Relaxed structures: amorphous Co37Fe29B24Al10

A learned potential made each cell by melting and quenching, and DFT then relaxed it at 0 K.

A cell of the glass, with its volume free (Al10B24Co36Fe29), relaxed in r2SCAN:
99
Lattice="9.9872 0 0 0 9.9872 0 0 0 9.9872" pbc="T T T"
B 3.936 1.729 0.006
Co 6.877 1.264 0.289
Fe 2.812 3.454 0.305
B 7.064 3.554 0.394
Fe 0.687 4.852 0.456
B 1.029 2.815 1.122
Co 8.966 2.941 1.132
Fe 4.497 0.024 1.263
Co 5.803 4.941 1.328
Fe 7.288 7.192 1.277
Co 0.689 9.332 1.311
Fe 2.45 1.217 1.447
B 7.252 9.372 1.373
Fe 4.922 2.679 1.619
Co 4.601 7.223 1.568
B 3.869 4.496 1.724
Fe 8.13 5.101 1.729
Fe 0.249 7.013 1.7
B 8.809 8.552 1.899
B 7.068 2.895 2.008
Co 8.594 0.599 2.063
Co 2.322 5.703 2.135
B 5.875 8.625 2.127
Al 2.575 8.302 2.254
Fe 6.369 0.938 2.7
Co 0.464 1.709 2.697
Fe 2.448 3.217 2.776
Al 0.103 4.481 3.052
Fe 6.007 6.61 3.377
Fe 8.641 6.852 3.428
Co 7.376 8.85 3.429
Co 4.219 1.474 3.495
Co 8.275 2.627 3.554
Fe 4.356 4.421 3.727
Fe 4.656 8.948 3.744
Fe 9.892 9.152 3.665
Co 3.602 6.581 3.921
Al 2.038 0.48 3.999
B 8.172 0.713 4.157
Al 1.177 6.955 4.29
B 1.031 2.759 4.379
Al 6.049 2.778 4.482
Al 7.593 4.876 4.455
Co 1.861 4.638 4.644
Fe 6.129 0.296 5.085
Co 9.938 1.217 5.125
Fe 3.084 2.495 5.218
B 9.148 7.806 5.231
Co 2.805 8.534 5.19
B 3.891 0.416 5.261
Co 9.484 3.631 5.403
Fe 5.485 5.601 5.561
Co 9.437 5.95 5.637
B 4.496 7.395 5.583
Al 6.774 7.726 5.555
Co 8.38 9.49 5.716
B 4.524 3.843 5.83
Co 7.681 1.83 6.204
Co 0.625 8.806 6.202
Co 2.96 6.191 6.315
B 1.052 4.9 6.448
B 2.782 4.15 6.466
Fe 4.928 1.83 6.586
Co 4.738 9.143 6.629
Co 2.37 0.505 6.733
Fe 1.222 2.765 6.714
B 7.35 5.745 6.726
Co 6.521 3.831 6.897
B 9.191 2.764 7.127
Co 8.384 7.403 7.393
Fe 9.591 0.783 7.465
Co 2.692 8.263 7.558
Fe 4.4 4.637 7.749
Fe 9.215 4.771 7.731
Al 0.764 6.744 7.674
Fe 5.427 6.908 7.689
Al 7.126 9.624 7.736
B 6.414 1.853 7.947
Co 3.062 2.408 8.204
Co 2.002 4.765 8.288
B 3.109 6.464 8.293
B 1.385 1.215 8.366
Fe 4.853 0.521 8.629
Co 7.99 2.747 8.678
Fe 0.647 8.966 8.728
Fe 6.956 5.263 8.926
Co 0.528 2.971 9.005
B 7.285 7.379 9.107
Co 5.371 3.065 9.2
Co 3.996 8.064 9.4
Co 2.608 9.984 9.482
B 8.707 4.372 9.721
Co 9.11 6.454 9.653
Co 8.52 8.933 9.825
Fe 3.975 5.555 9.888
B 5.741 6.733 9.87
Co 1.874 7.096 9.903
Fe 6.032 8.828 9.88
Al 9.69 1.039 9.962

A cell of the glass, with its volume free (Al10B24Co38Fe29), relaxed in r2SCAN:
101
Lattice="10.0662 0 0 0 10.0662 0 0 0 10.0662" pbc="T T T"
Co 4.591 8.792 0.247
Fe 7.242 1.828 0.481
Co 1.146 2.059 0.549
B 8.507 5.285 0.502
B 1.14 0.054 0.604
Co 0.343 6.208 0.581
Fe 9.119 0.253 0.679
B 2.316 6.292 0.747
Al 4.889 0.941 0.793
B 5.383 5.329 0.76
Fe 5.325 3.307 0.958
Fe 8.258 7.373 1.028
Al 9.21 3.253 1.091
Co 6.901 9.542 1.315
Fe 1.463 4.17 1.499
Co 0.692 8.43 1.564
B 3.448 3.076 1.759
Co 3.716 5.173 1.766
Fe 5.84 7.107 1.768
Fe 7.055 4.672 1.972
Co 2.657 10.011 2.013
Fe 3.432 7.677 2.324
B 2.167 2.004 2.358
Co 9.353 5.289 2.449
Co 0.378 0.692 2.629
Co 4.998 9.489 2.609
Fe 1.572 6.144 2.81
B 9.752 7.211 2.789
Fe 6.637 1.579 2.876
Fe 8.82 9.056 2.94
B 0.677 2.694 3.012
Co 8.635 2.895 3.237
Fe 4.102 1.526 3.284
Fe 5.007 3.728 3.335
Co 7.746 6.925 3.523
B 6.919 9.407 3.451
Co 2.602 3.708 3.565
B 3.783 5.601 3.71
Co 1.396 8.392 3.784
B 6.949 3.585 3.933
B 8.245 4.919 4.067
Co 5.626 7.885 4.078
Co 1.85 1.353 4.402
B 9.887 1.973 4.441
Co 0.269 4.099 4.478
Al 3.442 9.338 4.591
Fe 6.214 5.404 4.709
Co 9.889 6.554 4.697
Co 5.763 0.264 4.799
B 3.745 2.721 4.94
Co 8.061 1.159 5.017
Co 2.107 5.54 4.979
Al 9.964 9.733 5.028
Co 7.675 8.719 5.343
Fe 5.87 2.539 5.426
Fe 4.092 6.929 5.426
Co 4.219 4.551 5.498
Fe 8.299 3.563 5.629
B 6.351 7.278 5.857
Co 3.765 1.126 6.021
Co 2.086 3.244 6.014
Al 1.77 7.523 6.089
Co 7.98 6.154 6.152
Co 1.724 9.875 6.471
B 6.963 0.126 6.565
Fe 0.125 2.043 6.554
Co 5.324 8.926 6.613
Al 0.444 5.061 6.759
Co 9.695 7.784 6.937
B 5.496 1.012 7.039
Al 6.486 4.297 7.222
Co 3.052 5.525 7.29
B 2.27 1.536 7.407
Fe 7.463 1.985 7.358
Fe 3.906 3.067 7.417
Fe 5.306 6.382 7.356
Al 9 9.97 7.5
B 8.717 3.778 7.648
Co 3.426 8.041 7.814
Fe 7.383 7.972 7.831
B 1.388 8.633 7.963
Co 3.867 0.312 8.32
B 1.433 2.687 8.417
Al 8.965 6.121 8.563
Co 1.42 6.642 8.557
B 5.354 8.039 8.582
Co 1.134 0.501 8.732
Co 5.612 2.269 8.813
Fe 6.398 10.046 8.768
Al 9.291 1.996 8.965
Co 4.826 4.523 9.027
Co 0.122 4.142 9.058
Fe 2.391 4.556 9.349
Co 7.636 3.89 9.377
Fe 9.908 8.421 9.364
Fe 6.674 6.098 9.481
Fe 3.249 2.34 9.665
Fe 3.994 6.592 9.71
B 7.997 9.005 9.675
B 6.498 8.15 9.919
Fe 2.296 8.464 9.945

A cell of the glass, with its volume free (Al10B24Co36Fe29), relaxed in r2SCAN:
99
Lattice="9.9739 0 0 0 9.9739 0 0 0 9.9739" pbc="T T T"
Co 2.513 2.167 0.095
B 0.892 9.37 0.077
B 5.19 0.057 0.349
Co 5.126 2.207 0.343
Al 8.745 4.505 0.394
Fe 0.807 5.773 0.528
B 2.482 9.915 0.455
Co 5.572 6.457 0.557
Co 6.807 8.71 0.635
B 2.198 4.137 0.798
B 8.071 0.339 0.899
Co 3.123 6.143 0.906
Fe 7.611 2.471 1.021
Co 9.32 8.803 1.241
Co 0.494 3.043 1.431
Fe 4.243 8.374 1.42
Co 4.106 4.077 1.524
B 7.362 7.003 1.566
Fe 1.58 7.867 1.64
Co 3.778 0.757 1.652
Fe 1.16 0.708 1.803
Fe 6.281 0.653 2.017
Fe 6.744 4.92 1.994
B 4.615 5.859 2.295
Fe 9.345 6.52 2.324
Co 8.909 1.192 2.636
Fe 1.657 4.984 2.689
Al 2.726 2.554 2.826
Co 5.353 2.707 2.883
Co 8.748 3.962 2.866
Co 5.938 7.271 2.946
B 7.337 2.475 3.125
Al 7.905 8.805 3.097
Fe 3.216 7.004 3.313
B 0.555 3.126 3.429
Co 0.355 9.091 3.438
Al 2.63 9.467 3.435
B 1.065 7.043 3.593
B 5.784 9.169 3.592
B 5.628 5.361 3.663
Fe 4.532 0.753 3.964
Co 3.854 4.667 4.073
Al 7.661 6.021 4.259
Co 6.796 0.898 4.422
Co 0.939 1.406 4.392
Fe 0.062 5.013 4.512
B 2.098 5.782 4.507
Fe 6.612 3.793 4.591
Co 9.367 7.494 4.731
Al 8.805 2.518 4.934
Fe 4.404 8.418 4.977
Co 8.836 9.964 5.124
Al 2.06 3.482 5.194
Co 6.827 8.278 5.151
B 3.404 6.503 5.357
Co 1.908 8.151 5.407
Al 4.614 2.626 5.544
Fe 5.5 6.195 5.597
B 0.842 9.861 5.776
Fe 3.004 0.449 5.976
B 9.43 6.137 6.137
Co 8.198 4.545 6.28
B 1.208 1.531 6.448
Co 1.431 5.991 6.355
Co 7.018 1.961 6.61
Co 5.185 0.104 6.69
Co 0.35 3.395 6.737
Fe 3.786 4.849 6.673
B 5.785 8.012 6.935
Fe 9.785 8.245 6.855
Fe 7.726 6.885 7.029
Co 7.425 9.405 7.044
Fe 9.215 0.949 7.196
Fe 6.095 4.146 7.154
Co 3.728 7.453 7.154
Co 2.634 2.546 7.493
B 1.907 4.419 7.512
B 1.737 7.686 7.564
Fe 4.932 2.281 7.976
Fe 1.461 9.941 8.025
Fe 9.715 5.531 8.081
B 0.781 2.014 8.167
Fe 5.753 6.242 8.185
Fe 8.418 3.102 8.266
B 7.644 5.136 8.297
Co 2.236 5.999 8.608
B 6.969 8.052 8.605
Co 3.768 0.469 8.835
Co 5.1 8.553 8.89
Al 6.885 0.967 8.959
Fe 8.712 9.194 8.988
Co 0.928 3.742 9.143
Al 3.825 4.262 9.123
B 4.027 6.793 9.193
Co 0.398 7.614 9.151
Co 2.699 8.271 9.36
Fe 6.35 4.095 9.623
Co 8.098 6.728 9.698
Fe 9.651 1.345 9.837

A cell of the glass, with its volume free (Al10B24Co38Fe29), relaxed in r2SCAN:
101
Lattice="10.0748 0 0 0 10.0748 0 0 0 10.0748" pbc="T T T"
Co 7.329 5.248 0.156
Co 6.842 7.662 0.372
Co 5.656 1.332 0.556
Fe 0.257 9.907 0.59
Fe 3.577 5.354 0.733
Fe 1.098 6.042 0.763
B 4.515 7.359 0.773
B 3.832 0.125 0.854
Co 9.509 4.021 0.929
Fe 8.6 1.51 1.027
Co 2.797 8.327 1.276
Fe 3.349 2.182 1.47
Fe 5.491 9.054 1.602
Fe 5.449 3.578 1.682
B 6.959 0.427 1.765
Co 0.901 1.81 1.782
Fe 5.841 6.07 1.929
Al 8.528 6.316 1.977
Co 8.246 9.029 2.082
B 6.709 2.103 2.158
Al 1.755 3.978 2.218
Fe 0.43 8.142 2.296
Co 7.705 3.899 2.452
B 9.722 0.362 2.571
B 9.509 2.924 2.663
Co 3.528 0.125 2.811
Fe 4.276 7.569 3.056
B 2.303 1.789 3.202
Fe 1.874 6.317 3.166
B 2.419 8.404 3.225
Co 3.868 5.043 3.289
Co 8.139 1.339 3.384
B 5.842 4.543 3.498
Co 9.914 4.878 3.474
Co 6.782 7.815 3.493
Fe 1.352 10.033 3.595
Al 5.784 0.224 3.665
Fe 4.119 2.774 3.736
Co 9.355 7.091 4.086
Co 6.417 2.755 4.198
B 5.53 6.154 4.214
Fe 0.369 2.006 4.291
Fe 9.103 9.418 4.437
Co 7.423 5.43 4.46
Co 1.346 7.886 4.946
Fe 8.69 3.492 4.998
Al 1.866 4.356 4.951
B 5.228 7.693 5.033
Co 2.693 1.452 5.125
Al 3.434 9.212 5.112
B 7.102 0.951 5.24
Fe 3.679 6.275 5.289
B 8.778 1.29 5.364
Al 5.352 4.179 5.797
Al 7.67 7.698 5.762
Fe 5.115 1.553 5.862
Co 5.877 9.371 5.884
Fe 0.696 0.167 6.013
B 1.267 2.46 6.096
Al 9.72 5.658 6.096
B 7.581 4.802 6.417
Co 5.92 6.368 6.502
Co 9.786 8.046 6.675
Co 7.253 2.493 6.754
Co 2.017 6.36 6.789
Fe 8.053 0.003 6.898
Al 3.232 2.917 6.9
Co 9.602 2.137 6.976
Fe 4.174 7.865 7.159
Co 3.747 0.267 7.262
Co 1.211 4.087 7.401
Co 1.871 8.629 7.412
Co 3.869 5.08 7.833
Fe 1.673 1.346 7.927
Co 6.468 4.636 8.029
Co 6.477 8.388 8.002
Co 8.887 4.26 8.052
Fe 7.969 6.498 8.129
Co 6.093 0.77 8.194
Fe 5.139 2.867 8.223
B 8.503 8.489 8.215
Co 9.925 9.955 8.374
B 8.409 1.371 8.502
Co 0.427 6.442 8.477
B 2.076 5.32 8.883
Fe 5.332 6.501 9.104
Fe 2.905 7.174 9.183
Co 3.699 1.407 9.293
B 0.488 4.51 9.302
Co 10.027 2.322 9.38
Fe 4.696 9.076 9.369
Co 2.267 9.622 9.414
Al 7.285 2.953 9.615
Fe 7.582 9.843 9.75
Co 2.187 3.465 9.772
B 5.404 4.495 9.777
B 9.241 5.643 9.788
Fe 9.187 7.782 10.04
B 1.708 1.437 10.063
B 4.274 3.243 10.073
B 1.148 8.024 10.068
